Relaxed surfaces of EuB2O4 (R-3)

Miller indices refer to the conventional cell with roughly a = 7.0 Å, c = 18.7 Å. A slab's termination, or an adsorbate's site, needn't be the most stable one. Unless it was free, the lattice is the bulk crystal's, which may come from another functional.

A (01-15) slab (24 B, 12 Eu and 48 O atoms, net moment 84 μB), relaxed in r2SCAN:
84
Lattice="6.9906 0 0 3.4953 11.7952 0 0 0 27.9662" pbc="T T F"
O 5.848 2.973 8.374
O 1.019 1.911 8.542
O 8.015 8.294 8.575
B 6.595 1.957 8.689
B 1.763 0.767 8.79
O 3.088 0.774 8.83
B 7.505 7.132 8.941
O 6.133 6.856 9.037
O 4.584 11.352 9.079
Eu 3.639 3.156 9.187
O 6.051 0.784 9.303
O 8.39 6.116 9.379
Eu 3.413 7.906 9.533
B 10.233 11.4 9.475
Eu 7.178 10.332 9.61
B 5.653 5.756 9.777
O 4.345 5.583 9.924
O 9.642 10.325 10.029
B 7.965 5.045 10.185
O 6.592 4.964 10.432
O 1.797 4.187 10.768
O 5.334 9.176 11.006
O 4.54 2.875 11.479
B 6.11 8.341 11.682
O 7.504 8.572 11.715
O 2.703 7.638 11.865
B 4.02 1.777 12.005
O 2.638 1.576 12.116
B 8.397 7.573 12.14
Eu 7.025 2.917 12.336
Eu 3.553 5.108 12.349
O 5.639 7.202 12.324
Eu 3.417 10.051 12.414
O 4.85 0.773 12.523
O 7.865 6.483 12.818
B 2.084 0.546 12.886
B 6.489 6.224 12.857
O 0.775 0.475 13.054
O 5.988 5.108 13.36
B 7.857 11.564 13.362
O 6.47 11.436 13.475
O 1.833 3.924 13.932
O 8.653 10.746 14.034
O 4.016 3.234 14.491
B 2.629 3.107 14.605
O 4.498 9.563 14.606
O 6.216 2.4 14.912
B 4.906 2.329 15.08
O 2.621 8.187 15.148
B 3.996 8.446 15.109
O 2.141 2.103 15.443
Eu 7.069 4.62 15.553
O 4.847 7.468 15.643
Eu 6.932 9.563 15.617
Eu 10.451 11.754 15.631
B 9.079 7.098 15.826
O 4.352 1.299 15.85
B 2.971 1.098 15.961
O 7.783 7.032 16.101
O 2.982 6.098 16.251
B 4.375 6.329 16.284
O 2.451 0 16.487
O 5.152 5.495 16.96
O 8.689 10.483 17.198
O 3.894 9.706 17.535
B 9.511 9.626 17.782
O 7.835 4.345 17.937
O 6.141 9.087 18.042
B 4.832 8.914 18.19
Eu 3.308 4.338 18.357
Eu 7.073 6.765 18.433
B 7.243 3.271 18.491
O 9.087 8.555 18.587
O 0.94 2.091 18.663
Eu 6.846 11.514 18.779
O 5.902 3.319 18.887
O 4.353 7.814 18.93
B 2.981 7.539 19.025
O 3.903 2.101 19.136
B 5.228 2.109 19.176
B 0.396 0.919 19.277
O 5.971 0.965 19.424
O 2.47 6.377 19.391
O 4.638 11.697 19.593

A (0001) slab (24 B, 12 Eu and 48 O atoms, net moment 84 μB), relaxed in r2SCAN:
84
Lattice="6.9906 0 0 0 12.108 0 0 0 27.6779" pbc="T T F"
Eu 6.966 0.074 7.85
O 6.13 9.153 9.027
O 4.841 2.162 9.135
B 0.491 9.378 9.224
O 2.96 0.705 9.335
B 4.345 0.879 9.275
O 6.461 6.807 9.325
B 5.567 7.878 9.29
O 0.994 10.62 9.312
B 2.102 1.804 9.426
B 4.049 3.294 9.446
B 0.859 6.969 9.439
O 1.345 8.291 9.363
O 5.148 11.925 9.364
O 0.776 1.639 9.476
O 2.658 3.07 9.487
O 4.292 7.795 9.598
O 1.607 5.924 9.717
O 4.625 4.421 9.776
Eu 3.424 10.026 10.156
Eu 0.05 4.104 10.312
Eu 3.53 6.097 11.171
Eu 6.965 12.07 11.381
O 5.259 10.216 11.985
O 2.678 8.498 12.104
O 0.458 9.381 12.135
O 2.434 11.57 12.1
B 2.965 0.672 12.22
O 4.349 0.892 12.238
O 6.205 2.347 12.19
O 5.986 5.554 12.196
B 1.371 8.318 12.234
B 6.068 9.176 12.163
O 2.138 1.793 12.306
B 4.896 2.181 12.342
O 1.849 4.163 12.282
B 6.468 6.782 12.333
B 2.635 3.105 12.396
O 0.842 7.045 12.43
O 5.598 7.88 12.354
O 4.018 3.232 12.596
Eu 3.543 10.068 13.789
Eu 6.943 4.058 13.889
O 6.468 10.894 15.082
O 2.653 7.081 15.248
O 4.887 6.246 15.324
B 4.017 7.344 15.345
B 0.86 11.021 15.282
B 5.59 11.945 15.336
O 1.357 0.225 15.372
O 6.137 1.126 15.44
B 2.124 5.808 15.444
O 1.646 9.963 15.396
B 0.531 1.346 15.458
O 3.037 4.745 15.543
B 4.418 4.95 15.515
O 4.5 8.572 15.482
O 4.281 11.779 15.487
O 1.061 2.556 15.578
O 0.818 5.628 15.574
O 5.227 3.91 15.693
Eu 3.521 2.056 16.297
Eu 6.955 8.029 16.507
Eu 3.445 10.022 17.366
Eu 0.071 4.1 17.522
O 5.861 9.705 17.901
O 1.888 8.202 17.961
O 6.194 6.331 18.08
O 2.719 0.379 18.202
B 2.636 7.157 18.239
B 6.437 10.832 18.232
O 0.837 11.056 18.191
B 1.394 0.214 18.252
O 0.535 1.313 18.343
O 5.338 2.201 18.314
O 2.15 5.835 18.315
B 6.141 1.139 18.403
O 2.501 3.506 18.366
B 4.919 6.248 18.388
O 4.025 7.319 18.353
B 3.005 4.748 18.454
O 5.644 11.964 18.543
O 4.356 4.973 18.651
Eu 3.52 1.944 19.827

A (10-17) slab (30 B, 15 Eu and 60 O atoms, net moment 105 μB), relaxed in r2SCAN:
105
Lattice="6.9906 0 0 -3.4953 15.3904 0 0 0 27.0477" pbc="T T F"
O 1.662 11.371 7.919
O 3.838 12.27 8.013
B 2.427 12.418 8.142
Eu 3.5 9.716 8.187
O 0.993 4.383 8.526
O -0.822 5.928 8.568
B -2.241 13.199 8.554
O 1.981 13.642 8.647
B -1.319 7.213 8.665
O 4.387 7.529 8.653
Eu 0.041 2.329 8.789
B 0.523 5.573 8.786
O -0.355 8.252 8.835
O -1 12.909 8.857
O -2.771 14.469 8.866
B 2.854 14.642 9.088
B 0.926 7.927 9.271
O 1.32 6.607 9.361
O 1.759 8.916 9.623
O 5.862 0.311 9.723
Eu 0.063 10.9 9.732
Eu -0.074 14.897 10.186
O 1.748 1.544 10.279
O 4.615 10.04 10.344
O 3.929 2.438 10.363
B 2.563 2.534 10.634
O 6.155 3.118 10.912
B 4.847 3.35 10.884
O 2.692 11.33 10.914
Eu 3.471 7.636 10.968
B 4.067 11.069 10.981
O 0.807 12.689 11.32
O 2.124 3.638 11.357
O 4.34 4.539 11.417
B 2.119 12.511 11.39
B 2.977 4.689 11.685
O -2.143 12.006 11.664
B -2.624 13.303 11.878
O 2.978 13.486 11.893
Eu -0.088 0.937 12.113
O -1.829 14.341 12.058
O 2.492 5.776 12.259
O 4.42 0.181 12.494
Eu -0.023 5.003 12.597
O 5.358 7.113 12.571
O 0.544 8.05 12.609
B -0.832 8.131 12.868
B 3.923 1.23 13.137
O 2.774 8.76 13.15
B 1.465 8.974 13.125
O 2.56 1.386 13.399
O 4.781 2.258 13.545
O -1.286 9.293 13.503
Eu 0 13.471 13.524
O 0.936 10.165 13.648
B 2.03 2.577 13.923
O 0.722 2.792 13.898
B -0.427 10.321 13.911
B 4.327 3.421 14.18
O 2.951 3.502 14.438
O 5.127 4.439 14.476
Eu 3.518 6.549 14.45
O -0.925 11.37 14.553
O 1.004 5.775 14.789
Eu 3.583 10.614 14.935
O 1.829 12.601 14.989
O -2.978 13.456 15.154
B 2.624 13.639 15.17
B 0.518 6.862 15.363
O 2.143 14.936 15.384
O -0.845 7.013 15.631
O 1.371 7.913 15.691
O -0.807 14.253 15.728
B -2.119 14.43 15.658
O 0.803 0.221 16.134
B 6.419 0.483 16.067
Eu 0.024 3.916 16.08
O 4.33 8.433 16.136
B -1.351 8.202 16.164
B 0.932 9.018 16.414
O 5.871 1.512 16.704
O -0.434 9.114 16.684
O 1.748 10.008 16.769
Eu 0.074 12.045 16.862
Eu 3.432 0.651 17.316
O -2.367 11.241 17.325
O 1.736 2.635 17.425
O 2.176 4.944 17.687
B 2.569 3.624 17.777
B 4.137 12.3 17.959
O 3.85 3.299 18.213
O 2.771 12.473 18.182
O 1 14.033 18.191
B 2.972 5.978 18.262
Eu 3.454 9.222 18.259
O -0.891 4.023 18.394
B 4.815 4.338 18.383
O -1.981 13.3 18.401
O 4.317 5.624 18.48
O 2.503 7.169 18.522
B 2.241 13.743 18.494
Eu -0.005 1.836 18.861
B -2.427 14.524 18.905
O 3.153 14.672 19.035
O 1.833 0.181 19.128
